Relaxed structures from a DFT study of these cases:
- N on O's site with added F near the interface of amorphous SiO2 on amorphous InGaZnO4 (model 2)
- N on O's site near the interface of amorphous SiO2 on amorphous InGaZnO4 (model 2)

They can include metastable forms and reference structures, such as a clean host or a free molecule. Learned potentials proposed many of the starting structures, and made any amorphous part.

A periodic cell (FGa20In20NO149Si35Zn20, charge +3, net moment 1 μB), relaxed in r2SCAN:
246
Lattice="11 0 0 0 11 0 0 0 26.7144" pbc="T T T"
In 8.402 5.772 0.108
O 3.445 8.964 0.125
O 7.295 3.793 0.431
Zn 10.691 3.428 0.679
O 6.625 6.828 0.668
Zn 5.76 0.086 0.808
O 9.577 10.395 0.799
O 6.641 9.4 0.852
O 9.631 7.651 1.136
Ga 2.474 10.386 1.111
Zn 2.581 7.452 1.2
Zn 2.403 2.385 1.674
O 3.844 6.112 1.659
O 4.134 0.028 1.767
O 1.384 9.073 1.862
O 1.063 3.88 2.04
O 8.996 5.213 2.113
In 8.391 9.12 2.139
Zn 10.446 0.493 2.159
O 9.726 2.371 2.169
O 1.446 0.765 2.259
Zn 10.616 6.455 2.28
In 7.875 3.384 2.446
In 5.599 6.611 2.491
O 1.411 6.693 2.923
O 3.535 3.154 2.968
In 2.739 5.063 3.1
O 6.669 1.954 3.341
O 7.281 7.678 3.275
O 6.72 4.936 3.437
Ga 4.592 10.208 3.413
O 9.034 10.672 3.451
Ga 1.678 8.412 3.648
In 0.077 3.13 3.738
O 3.605 8.681 3.715
Ga 8.263 6.108 3.831
O 6.378 10.16 3.782
Zn 4.856 2.28 4.011
O 9.889 6.915 4.108
Zn 1.946 0.603 4.189
Ga 7.422 0.615 4.4
O 4.501 6.152 4.428
O 3.846 0.512 4.516
O 9.602 4.211 4.697
O 0.916 9.857 4.709
O 1.554 4.521 4.972
O 0.515 1.575 5.065
Ga 5.875 5.011 5.144
Zn 6.912 8.598 5.105
Zn 10.157 10.935 5.064
O 1.944 7.599 5.486
Ga 3.863 7.564 5.493
O 8.761 1.236 5.58
O 4.649 3.613 5.552
In 10.865 5.838 5.558
O 7.178 6.492 5.581
O 6.221 0.979 6.088
Ga 2.872 3.745 6.074
O 5.162 8.843 6.123
O 8.184 9.652 6.231
O 7.102 4.102 6.321
Ga 1.42 9.181 6.391
In 9.052 3.117 6.457
In 4.45 10.977 6.511
O 2.743 1.929 6.622
O 10.197 7.781 6.563
Zn 6.079 2.666 7.127
F 0.105 10.904 7.106
Ga 0.99 1.583 7.176
O 9.539 5.241 7.248
O 3.991 6.73 7.215
Zn 7.758 0.336 7.304
Ga 7.712 5.71 7.256
O 2.742 9.982 7.289
N 0.097 8.187 7.427
O 10.828 2.926 7.588
Ga 8.623 8.7 7.719
O 2.568 4.351 7.785
Zn 5.52 7.761 7.835
O 7.972 2.147 8.138
O 7.454 7.378 8.162
Ga 2.802 6.082 8.485
O 4.92 0.164 8.576
Zn 3.178 2.612 8.555
Zn 10.926 4.565 8.595
O 10.487 8.472 8.585
O 5.079 2.912 8.736
O 6.921 4.984 8.893
O 1.719 1.434 9.034
O 0.949 6.104 8.972
O 8.153 10.002 9.006
In 3.506 9.778 9.254
O 2.516 7.933 9.668
O 5.109 8.366 9.655
Ga 8.572 2.53 9.822
Ga 5.342 4.409 9.886
O 4.021 5.722 9.899
Ga 0.714 7.603 10.068
O 9.988 1.41 10.156
Zn 9.644 10.514 10.214
O 9.338 4.293 10.284
Ga 7.937 5.555 10.302
In 5.144 1.318 10.358
Ga 0.713 1.999 10.451
In 6.925 8.958 10.566
O 1.166 3.788 10.834
O 0.127 9.294 10.869
O 3.426 10.949 11.006
O 7.254 2.135 11.077
O 4.326 3.213 11.076
O 8.222 7.16 11.141
Ga 4.03 7.295 11.064
O 6.452 5.02 11.425
O 5.963 10.7 11.472
Ga 2.848 4.165 11.616
Zn 10.702 4.771 11.778
O 0.188 6.723 11.766
O 8.53 9.832 11.783
In 1.669 10.285 11.903
O 0.905 1.215 12.112
O 5.606 7.956 12.169
O 3.009 8.524 12.195
O 3.141 5.923 12.304
In 9.794 8.279 12.415
Zn 6.897 3.492 12.566
In 7.478 0.51 12.659
In 4.519 9.826 12.898
In 6.909 6.524 12.974
Zn 1.734 7.257 13.089
O 2.609 3.586 13.357
O 8.072 4.794 13.545
O 6.191 2.1 13.603
O 10.46 3.834 13.551
O 0.542 8.902 13.603
O 9.092 0.885 13.815
In 0.97 2.321 13.829
O 8.568 7.476 13.947
O 2.534 10.581 13.874
In 3.475 5.166 14.338
O 5.786 10.717 14.268
O 5.378 6.148 14.463
Si 9.231 4.261 14.577
Si 1.281 9.933 14.669
Si 5.66 1.233 14.877
O 0.229 0.13 14.994
O 2.202 6.695 15.041
Si 9.587 0.111 15.121
O 8.981 9.624 15.197
O 4.152 1.637 15.293
O 8.537 3.08 15.411
Si 8.354 8.172 15.417
O 4.178 8.239 15.644
O 1.636 2.634 15.68
O 9.81 5.261 15.724
Si 5.421 7.2 15.738
O 6.751 8.083 15.659
O 1.693 9.137 15.994
O 6.648 1.422 16.145
Si 2.655 7.851 16.13
Si 3.134 2.519 16.179
O 3.877 4.074 16.205
O 9.215 0.827 16.508
Si 8.113 2.001 16.535
O 9.037 7.477 16.681
O 5.209 6.243 17.019
Si 9.406 5.967 17.144
Si 4.689 4.784 17.496
O 3.081 2.012 17.685
O 2.675 7.453 17.673
O 5.934 3.881 17.906
O 8.141 5.249 17.854
O 8.16 2.617 18.013
O 10.579 6.071 18.233
O 0.688 0.81 18.398
Si 7.434 3.955 18.535
O 3.64 4.875 18.687
Si 1.95 1.791 18.816
Si 2.585 7.908 19.238
O 9.808 9.773 19.223
O 1.339 3.199 19.314
Si 10.799 0.046 19.541
O 2.991 9.452 19.457
O 1.102 7.563 19.741
Si 10.863 6.538 19.772
O 2.839 1.077 19.966
O 7.418 3.957 20.14
O 3.587 7.035 20.134
Si 3.782 5.445 20.211
O 9.874 1.126 20.347
O 9.663 7.415 20.432
Si 2.508 10.595 20.512
O 0.159 5.18 20.619
Si 9.239 8.974 20.564
O 0.91 10.481 20.587
Si 1.25 3.979 20.731
O 5.266 5.26 20.728
O 7.64 9.019 20.905
O 2.681 4.664 21.089
Si 6.471 4.433 21.373
O 7.691 0.507 21.85
Si 9.316 0.56 21.767
O 0.95 2.84 21.848
O 9.757 9.954 21.808
O 3.103 10.476 21.983
O 5.797 3.187 22.162
Si 7.155 9.976 22.15
O 7.274 5.413 22.335
O 5.565 9.817 22.263
O 9.955 1.464 22.948
Si 4.335 10.556 22.993
Si 0.389 2.184 23.198
O 4.849 1.036 23.377
O 8.795 7.34 23.366
Si 5.256 2.576 23.535
O 9.55 4.884 23.465
Si 8.222 5.827 23.56
O 7.755 9.689 23.644
O 1.277 1.104 24.059
O 3.895 3.282 24.147
O 0.393 3.348 24.314
O 0.876 5.884 24.279
Si 8.789 8.642 24.321
O 3.812 9.871 24.361
Si 10.716 4.78 24.545
O 6.434 2.799 24.65
O 3.122 7.284 24.769
O 10.219 9.199 24.775
O 7.529 5.631 24.978
Si 3.91 8.593 25.326
Si 2.005 6.272 25.361
O 5.483 8.23 25.384
Si 1.122 1.19 25.674
Si 3.428 3.432 25.682
O 8.073 8.213 25.745
O 2.722 4.871 25.905
O 10.213 4.807 26.113
O 10.683 1.718 26.278
O 2.327 2.269 26.265
Si 6.359 2.818 26.262
O 1.428 10.74 26.332
Zn 8.9 0.865 26.506
Si 6.64 8.172 26.47
O 4.75 3.061 26.612
O 1.236 7.058 26.565
O 6.956 1.31 26.708
In 10.928 8.867 26.663

A periodic cell (FGa20In20NO149Si35Zn20, charge +3, net moment 1 μB), relaxed in r2SCAN:
246
Lattice="11 0 0 0 11 0 0 0 26.7144" pbc="T T T"
In 8.44 5.811 0.132
O 3.46 8.973 0.125
O 7.321 3.819 0.43
Zn 10.703 3.45 0.667
O 6.649 6.845 0.674
Zn 5.789 0.112 0.818
O 9.59 10.408 0.807
O 6.657 9.415 0.866
Ga 2.493 10.408 1.099
Zn 2.605 7.453 1.186
O 9.653 7.666 1.166
Zn 2.385 2.425 1.66
O 3.885 6.133 1.675
O 4.159 0.025 1.767
O 1.38 9.1 1.83
O 1.068 3.929 2.026
Zn 10.471 0.534 2.132
O 1.472 0.783 2.231
O 9.738 2.405 2.168
O 9.024 5.244 2.159
In 8.397 9.122 2.157
In 7.88 3.394 2.442
Zn 10.607 6.494 2.362
In 5.658 6.592 2.505
O 1.429 6.721 2.88
O 3.509 3.162 2.981
In 2.756 5.093 3.103
O 6.671 1.94 3.315
O 7.345 7.639 3.305
O 6.726 4.914 3.445
Ga 4.602 10.2 3.409
O 9.027 10.694 3.442
Ga 1.657 8.445 3.608
In 0.05 3.258 3.731
O 3.581 8.693 3.724
O 6.389 10.126 3.791
Ga 8.335 6.05 3.939
Zn 4.86 2.283 3.986
Zn 1.988 0.708 4.169
O 9.929 6.982 4.261
Ga 7.431 0.603 4.367
O 4.495 6.148 4.432
O 3.878 0.519 4.508
O 9.535 4.297 4.69
O 0.931 9.922 4.655
Zn 10.222 0.029 4.981
O 0.507 1.656 4.984
O 1.537 4.577 4.99
Ga 5.861 4.98 5.136
Zn 6.918 8.542 5.115
O 1.863 7.627 5.437
O 4.63 3.595 5.529
Ga 3.811 7.566 5.458
O 8.769 1.215 5.573
O 7.189 6.442 5.589
In 10.931 5.953 5.72
O 6.264 0.937 6.08
Ga 2.857 3.737 6.051
O 5.15 8.802 6.102
O 7.06 4.059 6.331
Ga 1.444 9.263 6.323
O 8.22 9.518 6.295
In 9.035 3.125 6.426
In 4.509 10.935 6.493
O 2.706 1.921 6.575
F 0.111 10.94 7.021
Ga 0.976 1.611 7.179
Zn 6.102 2.599 7.161
O 9.476 5.207 7.244
O 3.842 6.755 7.188
O 2.791 10.012 7.231
Zn 7.836 0.296 7.251
Ga 7.643 5.654 7.29
N 10.645 7.685 7.409
O 10.804 2.941 7.562
O 2.606 4.298 7.78
O 0.64 8.463 7.798
Ga 8.361 8.617 7.849
Zn 5.34 7.74 7.861
O 7.984 2.096 8.118
O 7.182 7.28 8.178
Zn 3.19 2.552 8.517
Ga 2.79 6.006 8.507
O 9.836 7.575 8.496
O 4.905 0.135 8.579
Zn 10.807 4.544 8.646
O 5.077 2.862 8.747
O 6.973 4.837 8.933
O 1.697 1.419 9.01
O 0.966 5.991 9.024
O 8.064 9.972 9.067
In 3.441 9.761 9.222
O 2.521 7.872 9.748
O 5.045 8.384 9.691
Ga 8.544 2.495 9.814
Ga 5.347 4.356 9.903
O 4.076 5.709 9.868
Ga 0.689 7.541 10
O 9.969 1.372 10.121
Zn 9.582 10.494 10.22
O 9.352 4.253 10.297
Ga 7.939 5.511 10.328
In 5.099 1.267 10.367
Ga 0.698 1.944 10.45
In 6.839 8.941 10.641
O 0.065 9.214 10.7
O 1.154 3.717 10.871
O 3.345 10.921 10.963
O 7.242 2.093 11.083
O 4.322 3.174 11.087
O 8.179 7.132 11.143
Ga 3.983 7.28 11.06
O 6.45 4.98 11.447
O 5.887 10.682 11.541
Ga 2.835 4.101 11.627
Zn 10.71 4.726 11.806
O 0.167 6.686 11.765
O 8.497 9.812 11.799
In 1.614 10.196 11.853
O 0.845 1.13 12.101
O 5.573 7.926 12.203
O 2.981 8.493 12.249
O 3.116 5.873 12.282
In 9.752 8.223 12.36
Zn 6.906 3.454 12.582
In 7.439 0.485 12.684
In 6.885 6.483 12.985
In 4.466 9.792 12.979
Zn 1.693 7.205 13.068
O 2.607 3.528 13.368
O 8.085 4.766 13.546
O 0.501 8.938 13.511
O 6.172 2.082 13.625
O 10.466 3.787 13.57
O 9.05 0.886 13.831
In 0.969 2.247 13.822
O 8.543 7.462 13.934
O 2.499 10.593 13.855
In 3.452 5.131 14.327
O 5.764 10.699 14.313
O 5.354 6.107 14.466
Si 9.238 4.236 14.589
Si 1.24 9.931 14.624
Si 5.645 1.221 14.905
O 0.195 0.121 14.986
O 2.164 6.658 15.017
Si 9.552 0.103 15.127
O 8.945 9.616 15.193
O 4.136 1.623 15.313
O 8.53 3.076 15.44
Si 8.325 8.161 15.401
O 6.719 8.064 15.638
O 4.139 8.216 15.594
O 1.616 2.601 15.678
O 9.816 5.255 15.72
Si 5.389 7.181 15.722
O 1.633 9.094 15.929
Si 2.616 7.828 16.091
O 6.633 1.421 16.17
Si 3.111 2.508 16.187
O 3.85 4.067 16.21
O 9.195 0.811 16.523
Si 8.1 1.993 16.558
O 9.011 7.469 16.665
O 5.171 6.247 17.016
Si 9.398 5.965 17.134
Si 4.67 4.78 17.495
O 2.65 7.467 17.643
O 3.069 2.019 17.698
O 8.135 5.242 17.84
O 5.926 3.888 17.897
O 8.144 2.611 18.036
O 10.564 6.088 18.227
O 0.681 0.823 18.41
Si 7.422 3.961 18.535
O 3.636 4.87 18.698
Si 1.942 1.803 18.831
Si 2.574 7.922 19.211
O 9.8 9.789 19.233
O 1.335 3.214 19.323
O 2.977 9.467 19.433
Si 10.796 0.057 19.553
O 1.097 7.572 19.727
Si 10.853 6.553 19.765
O 2.83 1.088 19.982
O 7.405 3.992 20.14
O 3.586 7.054 20.099
Si 3.776 5.465 20.212
O 9.879 1.14 20.362
O 9.66 7.43 20.436
Si 2.506 10.597 20.51
O 0.146 5.197 20.614
Si 9.237 8.989 20.577
O 0.908 10.482 20.594
Si 1.242 4.003 20.734
O 5.255 5.29 20.75
O 7.641 9.032 20.924
O 2.667 4.699 21.093
Si 6.467 4.462 21.381
Si 9.32 0.574 21.782
O 9.759 9.968 21.82
O 7.695 0.523 21.864
O 0.944 2.869 21.855
O 3.115 10.461 21.974
O 5.805 3.205 22.161
Si 7.164 9.992 22.17
O 5.576 9.827 22.284
O 7.274 5.432 22.352
O 9.959 1.478 22.963
Si 4.338 10.57 22.993
Si 0.39 2.207 23.204
O 4.842 1.057 23.362
O 8.798 7.364 23.375
Si 5.265 2.592 23.533
O 9.562 4.913 23.463
Si 8.23 5.848 23.572
O 7.77 9.714 23.665
O 1.292 1.131 24.054
O 3.912 3.306 24.148
O 0.39 3.365 24.325
O 0.899 5.897 24.267
Si 8.805 8.663 24.335
O 3.82 9.895 24.368
Si 10.728 4.806 24.544
O 6.448 2.809 24.647
O 3.149 7.3 24.757
O 10.236 9.213 24.789
O 7.557 5.652 24.999
Si 2.026 6.293 25.348
Si 3.928 8.61 25.326
O 5.504 8.256 25.388
Si 1.143 1.211 25.669
Si 3.449 3.458 25.683
O 8.095 8.233 25.762
O 2.744 4.897 25.904
O 10.231 4.841 26.114
O 10.704 1.731 26.286
O 2.345 2.297 26.261
Si 6.382 2.844 26.26
O 1.458 10.761 26.315
Zn 8.917 0.868 26.498
O 1.259 7.082 26.547
Si 6.656 8.192 26.479
O 4.773 3.09 26.613
O 6.978 1.335 26.71
In 10.948 8.88 26.678

A periodic cell (FGa20In20NO149Si35Zn20, charge +2), relaxed in r2SCAN:
246
Lattice="11 0 0 0 11 0 0 0 26.7144" pbc="T T T"
In 10.961 8.929 0.014
O 7.001 1.39 0.133
In 8.431 5.769 0.134
O 3.5 8.976 0.126
Zn 9.024 1.064 0.212
O 7.272 3.877 0.495
Zn 10.734 3.441 0.572
O 6.654 6.852 0.651
Zn 5.859 0.126 0.913
O 6.71 9.418 0.891
O 9.707 10.44 0.999
Ga 2.514 10.424 1.071
Zn 2.62 7.468 1.187
O 9.679 7.661 1.187
O 3.87 6.109 1.65
Zn 2.381 2.41 1.697
O 4.186 0.025 1.752
O 1.424 9.087 1.822
O 9.61 2.323 1.891
O 1.032 3.934 2
O 9.016 5.216 2.135
O 1.575 0.736 2.173
In 8.433 9.094 2.182
Zn 10.542 0.553 2.446
Zn 10.607 6.456 2.365
In 7.853 3.34 2.525
In 5.653 6.556 2.465
O 1.426 6.728 2.918
O 3.458 3.152 3.07
In 2.733 5.091 3.094
O 7.351 7.582 3.303
O 6.641 1.859 3.38
O 6.639 4.891 3.447
Ga 4.519 10.181 3.38
In 10.899 3.373 3.649
Ga 1.685 8.463 3.606
O 8.915 10.581 3.59
O 3.579 8.632 3.7
O 6.271 10.086 3.829
Ga 8.292 5.944 3.931
Zn 4.837 2.225 4.043
Zn 1.911 0.708 4.215
O 9.951 6.673 4.277
O 0.165 1.471 4.38
O 9.09 3.952 4.448
O 4.413 6.074 4.401
O 3.795 0.471 4.52
Ga 7.364 0.503 4.478
O 0.96 9.859 4.721
O 1.387 4.535 5.015
Ga 5.775 4.957 5.149
Zn 6.783 8.494 5.054
Zn 10.116 10.821 5.133
O 1.908 7.548 5.491
Ga 3.786 7.453 5.482
O 4.535 3.552 5.598
O 7.059 6.46 5.597
O 8.697 1.097 5.732
In 0.102 6.18 5.882
Ga 2.713 3.637 6.008
O 6.076 1.054 6.088
O 5.003 8.721 6.125
O 2.388 1.824 6.436
In 8.935 3.087 6.379
O 7.001 4.102 6.355
O 9.832 8.66 6.38
Ga 1.349 9.144 6.419
O 7.483 9.702 6.404
In 4.478 10.791 6.436
Zn 5.964 2.691 7.141
O 9.484 5.263 7.144
N 10.89 8.077 7.122
F 0.063 10.968 7.12
Ga 7.652 5.724 7.249
O 3.989 6.559 7.189
O 2.694 9.942 7.284
Zn 7.632 0.405 7.361
Ga 0.881 1.583 7.468
O 10.704 2.937 7.555
Ga 8.464 8.787 7.658
O 2.609 4.088 7.796
Zn 5.457 7.703 7.827
O 7.913 2.19 8.163
O 7.404 7.376 8.201
Zn 3.328 2.27 8.362
Ga 2.849 5.814 8.423
O 4.577 0.429 8.527
O 10.413 8.155 8.462
Zn 10.778 4.597 8.56
O 5.106 2.939 8.825
O 6.93 4.977 8.907
O 1.028 6.008 8.852
O 8.141 10.037 9.034
O 1.717 1.382 9.135
In 3.411 9.838 9.253
O 5.058 8.471 9.593
O 2.478 7.986 9.708
Ga 8.572 2.568 9.811
Ga 5.364 4.431 9.934
O 4.032 5.732 9.89
Ga 0.671 7.588 9.868
O 10.002 1.451 10.13
O 9.369 4.345 10.241
Zn 9.642 10.54 10.18
Ga 7.952 5.609 10.27
In 5.129 1.378 10.421
Ga 0.712 2.021 10.535
In 6.912 8.976 10.532
O 0.106 9.31 10.755
O 1.18 3.788 10.887
Ga 3.96 7.346 10.997
O 7.297 2.182 11.109
O 8.223 7.199 11.127
O 3.426 10.959 11.067
O 4.4 3.262 11.197
O 6.493 5.063 11.432
O 5.977 10.746 11.43
Ga 2.862 4.16 11.64
O 0.181 6.742 11.66
Zn 10.715 4.804 11.773
O 8.527 9.862 11.775
In 1.632 10.247 11.881
O 5.597 7.989 12.101
O 0.875 1.189 12.158
O 3.004 8.531 12.217
O 3.119 5.931 12.287
In 9.797 8.291 12.329
In 7.5 0.537 12.637
Zn 6.91 3.533 12.582
In 6.905 6.575 12.948
In 4.505 9.868 12.855
Zn 1.71 7.251 13.027
O 2.603 3.594 13.386
O 10.457 3.853 13.548
O 6.213 2.121 13.601
O 8.073 4.84 13.566
O 0.529 8.927 13.551
O 9.091 0.921 13.826
In 0.964 2.328 13.855
O 8.578 7.519 13.91
O 2.526 10.59 13.864
O 5.785 10.735 14.237
In 3.474 5.194 14.324
O 5.369 6.185 14.432
Si 9.234 4.291 14.581
Si 1.272 9.941 14.643
Si 5.674 1.245 14.862
O 0.227 0.139 14.99
O 2.188 6.706 15.021
Si 9.587 0.135 15.121
O 8.971 9.655 15.208
O 4.168 1.655 15.277
O 8.536 3.117 15.424
Si 8.352 8.197 15.385
O 6.744 8.114 15.614
O 4.164 8.259 15.63
O 1.647 2.638 15.702
O 9.837 5.282 15.724
Si 5.415 7.23 15.709
O 1.66 9.13 15.967
O 6.662 1.424 16.135
Si 2.641 7.86 16.108
Si 3.157 2.537 16.172
O 3.898 4.095 16.193
O 9.233 0.859 16.509
Si 8.118 2.021 16.536
O 9.014 7.49 16.654
O 5.227 6.268 16.991
Si 9.426 5.998 17.137
Si 4.715 4.809 17.479
O 3.13 2.028 17.677
O 2.675 7.473 17.655
O 5.967 3.918 17.89
O 8.187 5.261 17.87
O 8.161 2.627 18.019
O 10.609 6.147 18.209
O 0.734 0.83 18.395
Si 7.458 3.976 18.543
O 3.678 4.899 18.678
Si 1.996 1.812 18.808
Si 2.624 7.931 19.222
O 9.858 9.794 19.226
O 1.389 3.227 19.29
O 3.023 9.478 19.431
Si 10.846 0.07 19.544
Si 10.896 6.569 19.763
O 1.157 7.568 19.76
O 2.887 1.101 19.957
O 7.435 3.982 20.147
O 3.658 7.069 20.093
Si 3.817 5.476 20.202
O 9.919 1.151 20.338
O 9.708 7.447 20.436
Si 2.56 10.617 20.504
O 0.165 5.189 20.578
Si 9.287 9.007 20.578
O 0.962 10.508 20.586
Si 1.276 4.007 20.707
O 5.284 5.258 20.75
O 7.692 9.051 20.922
O 2.688 4.728 21.067
Si 6.512 4.465 21.399
Si 9.369 0.597 21.771
O 0.995 2.865 21.816
O 9.816 9.992 21.808
O 7.746 0.538 21.852
O 3.176 10.486 21.96
O 5.883 3.222 22.219
Si 7.217 10.008 22.177
O 7.315 5.481 22.322
O 5.628 9.844 22.286
O 10.014 1.51 22.933
Si 4.387 10.582 22.999
Si 0.445 2.23 23.187
O 4.888 1.068 23.37
O 9.6 4.945 23.421
O 8.834 7.392 23.377
Si 5.316 2.599 23.582
Si 8.268 5.876 23.559
O 7.83 9.733 23.661
O 1.357 1.161 24.023
O 3.956 3.318 24.166
O 0.93 5.943 24.247
O 0.449 3.416 24.271
Si 8.852 8.682 24.355
O 3.846 9.893 24.352
Si 10.764 4.843 24.507
O 6.471 2.787 24.72
O 3.197 7.301 24.767
O 10.289 9.2 24.814
O 7.586 5.653 24.975
Si 3.966 8.621 25.329
Si 2.048 6.315 25.351
O 5.55 8.3 25.384
Si 1.19 1.2 25.645
Si 3.462 3.466 25.696
O 8.131 8.246 25.77
O 2.743 4.901 25.894
O 10.248 4.865 26.068
O 10.769 1.75 26.218
O 2.378 2.293 26.252
Si 6.382 2.857 26.336
O 1.503 10.738 26.257
O 1.28 7.098 26.547
Si 6.693 8.215 26.486
O 4.768 3.115 26.651

A periodic cell (FGa20In20NO149Si35Zn20, charge +2), relaxed in r2SCAN:
246
Lattice="11 0 0 0 11 0 0 0 26.7144" pbc="T T T"
O 7.027 1.413 0.121
In 8.445 5.81 0.115
O 3.504 9.002 0.129
Zn 9.04 1.081 0.202
Zn 10.739 3.475 0.547
O 7.291 3.908 0.463
O 6.67 6.886 0.66
Zn 5.894 0.17 0.946
O 6.743 9.455 0.888
O 9.763 10.457 0.958
Ga 2.543 10.44 1.101
Zn 2.62 7.513 1.218
O 9.725 7.681 1.158
Zn 2.359 2.451 1.677
O 3.898 6.203 1.699
O 4.236 10.984 1.793
O 9.605 2.362 1.871
O 1.477 9.101 1.891
O 1.03 3.975 1.972
O 9.023 5.262 2.125
In 8.478 9.105 2.139
O 1.63 0.756 2.178
Zn 10.585 0.573 2.406
Zn 10.62 6.485 2.369
In 7.854 3.396 2.489
In 5.695 6.608 2.502
O 3.492 3.227 2.969
O 1.425 6.742 2.971
In 2.766 5.142 3.115
O 6.593 1.896 3.282
O 7.403 7.623 3.303
O 6.652 4.915 3.446
Ga 4.545 10.186 3.436
O 8.883 10.663 3.473
In 10.9 3.357 3.597
Ga 1.661 8.466 3.697
Ga 8.326 5.973 3.949
O 3.552 8.695 3.887
O 6.293 10.096 3.916
Zn 4.798 2.259 3.952
Zn 1.901 0.68 4.282
O 0.156 1.449 4.286
O 9.962 6.782 4.293
Ga 7.361 0.586 4.364
O 9.146 4.049 4.441
O 3.817 0.52 4.525
O 4.44 6.123 4.459
O 0.852 9.812 4.809
O 1.42 4.492 4.981
Zn 6.994 8.539 5.117
Zn 10.02 10.839 5.065
Ga 5.784 4.957 5.151
O 4.557 3.514 5.538
O 8.648 1.248 5.57
O 7.136 6.46 5.58
O 1.886 7.496 5.585
Ga 3.829 7.539 5.555
In 0.135 6.071 5.805
Ga 2.752 3.614 5.989
O 6.19 0.895 6.183
O 5.237 8.728 6.172
O 8.342 9.591 6.213
O 2.361 1.811 6.39
In 8.969 3.148 6.366
O 6.989 4.101 6.359
In 4.491 10.772 6.43
Ga 1.211 9.062 6.525
F 10.792 0.26 6.929
O 10.661 7.823 6.959
O 9.497 5.259 7.134
O 2.8 9.77 7.128
Zn 6.083 2.599 7.161
Ga 7.675 5.735 7.238
O 4.021 6.623 7.233
Zn 7.843 0.344 7.252
Ga 0.863 1.632 7.449
O 10.752 3.03 7.516
O 2.694 4.085 7.768
Ga 8.685 8.758 7.791
Zn 5.525 7.7 7.876
O 7.992 2.171 8.119
O 7.5 7.411 8.176
Zn 3.354 2.247 8.329
N 10.532 8.305 8.329
O 0.499 9.355 8.306
Ga 2.877 5.813 8.425
O 4.461 0.421 8.515
Zn 10.758 4.613 8.598
O 5.165 2.886 8.813
O 1.048 5.99 8.829
O 6.905 5.03 8.886
O 8.099 10.089 9.004
O 1.71 1.38 9.09
In 3.308 9.768 9.173
O 5.046 8.484 9.589
Ga 8.576 2.528 9.8
O 2.491 7.912 9.805
Ga 5.358 4.386 9.916
O 4.039 5.695 9.903
Ga 0.668 7.532 9.892
O 10.016 1.423 10.105
O 9.356 4.321 10.234
Zn 9.63 10.529 10.206
Ga 7.936 5.576 10.277
In 5.053 1.315 10.404
Ga 0.727 1.981 10.519
In 6.871 8.981 10.538
O 0.021 9.217 10.84
O 1.165 3.754 10.878
Ga 3.939 7.314 11.035
O 3.366 10.868 11.021
O 7.313 2.145 11.102
O 8.192 7.174 11.124
O 4.355 3.207 11.151
O 6.482 5.005 11.423
O 5.923 10.735 11.45
Ga 2.847 4.13 11.631
O 0.165 6.673 11.693
Zn 10.702 4.747 11.796
O 8.479 9.835 11.763
In 1.598 10.175 11.883
O 0.866 1.139 12.139
O 5.571 7.955 12.098
O 3.107 5.892 12.295
In 9.76 8.244 12.343
O 2.981 8.485 12.294
In 7.47 0.516 12.633
Zn 6.937 3.488 12.575
In 6.879 6.533 12.938
In 4.466 9.843 12.872
Zn 1.671 7.203 13.054
O 2.596 3.553 13.377
O 8.086 4.811 13.547
O 6.193 2.101 13.599
O 10.455 3.793 13.559
O 0.497 8.891 13.581
O 9.066 0.89 13.819
In 0.973 2.265 13.847
O 8.537 7.49 13.912
O 2.488 10.588 13.867
O 5.759 10.713 14.24
In 3.456 5.159 14.324
O 5.358 6.152 14.433
Si 9.233 4.255 14.58
Si 1.246 9.916 14.651
Si 5.655 1.224 14.86
O 0.201 0.116 14.997
O 2.168 6.666 15.037
Si 9.56 0.11 15.118
O 8.945 9.629 15.203
O 4.149 1.635 15.275
O 8.511 3.097 15.425
Si 8.326 8.173 15.386
O 6.722 8.094 15.628
O 4.146 8.23 15.617
O 1.633 2.615 15.698
O 9.835 5.254 15.718
Si 5.398 7.204 15.706
O 1.652 9.109 15.973
O 6.639 1.405 16.135
Si 2.626 7.834 16.108
Si 3.141 2.517 16.172
O 3.882 4.074 16.196
O 9.206 0.833 16.506
Si 8.096 1.999 16.535
O 9.005 7.465 16.646
O 5.21 6.247 16.991
Si 9.418 5.975 17.128
Si 4.7 4.789 17.48
O 3.12 2.014 17.679
O 2.673 7.457 17.657
O 5.953 3.898 17.89
O 8.176 5.237 17.854
O 8.144 2.603 18.019
O 10.594 6.13 18.209
O 0.724 0.823 18.396
Si 7.447 3.958 18.536
O 3.668 4.885 18.683
Si 1.986 1.804 18.81
Si 2.614 7.923 19.22
O 9.845 9.792 19.229
O 1.382 3.221 19.291
O 3.018 9.469 19.429
Si 10.839 0.063 19.546
O 1.142 7.568 19.749
Si 10.885 6.564 19.758
O 2.877 1.094 19.961
O 7.433 3.978 20.139
O 3.641 7.06 20.098
Si 3.812 5.468 20.203
O 9.922 1.15 20.345
O 9.697 7.442 20.434
Si 2.553 10.608 20.502
O 0.167 5.188 20.578
Si 9.279 9.003 20.581
O 0.956 10.494 20.584
Si 1.273 4.002 20.707
O 5.285 5.265 20.744
O 7.685 9.052 20.93
O 2.689 4.715 21.072
Si 6.513 4.469 21.389
Si 9.37 0.596 21.776
O 0.99 2.861 21.816
O 9.811 9.989 21.811
O 7.746 0.544 21.851
O 3.17 10.478 21.959
O 5.88 3.227 22.206
Si 7.215 10.017 22.181
O 7.325 5.479 22.31
O 5.626 9.855 22.292
O 10.015 1.506 22.941
Si 4.38 10.592 22.997
Si 0.444 2.233 23.191
O 4.873 1.083 23.361
O 9.623 4.982 23.404
O 8.823 7.413 23.36
Si 8.276 5.891 23.543
Si 5.316 2.609 23.571
O 7.829 9.751 23.667
O 1.361 1.168 24.028
O 3.966 3.342 24.162
O 0.447 3.429 24.266
O 0.962 5.954 24.255
Si 8.857 8.695 24.346
O 3.84 9.908 24.354
Si 10.781 4.866 24.495
O 6.481 2.791 24.7
O 3.222 7.313 24.78
O 10.302 9.203 24.791
O 7.596 5.666 24.96
Si 3.976 8.644 25.337
Si 2.074 6.328 25.365
O 5.563 8.338 25.39
Si 1.21 1.209 25.65
Si 3.482 3.48 25.696
O 8.144 8.256 25.766
O 2.767 4.916 25.914
O 10.256 4.898 26.052
O 10.793 1.768 26.224
O 2.398 2.303 26.243
Si 6.402 2.875 26.315
O 1.521 10.748 26.276
Si 6.707 8.247 26.489
O 4.791 3.124 26.64
O 1.305 7.119 26.558
In 0.003 8.951 26.698
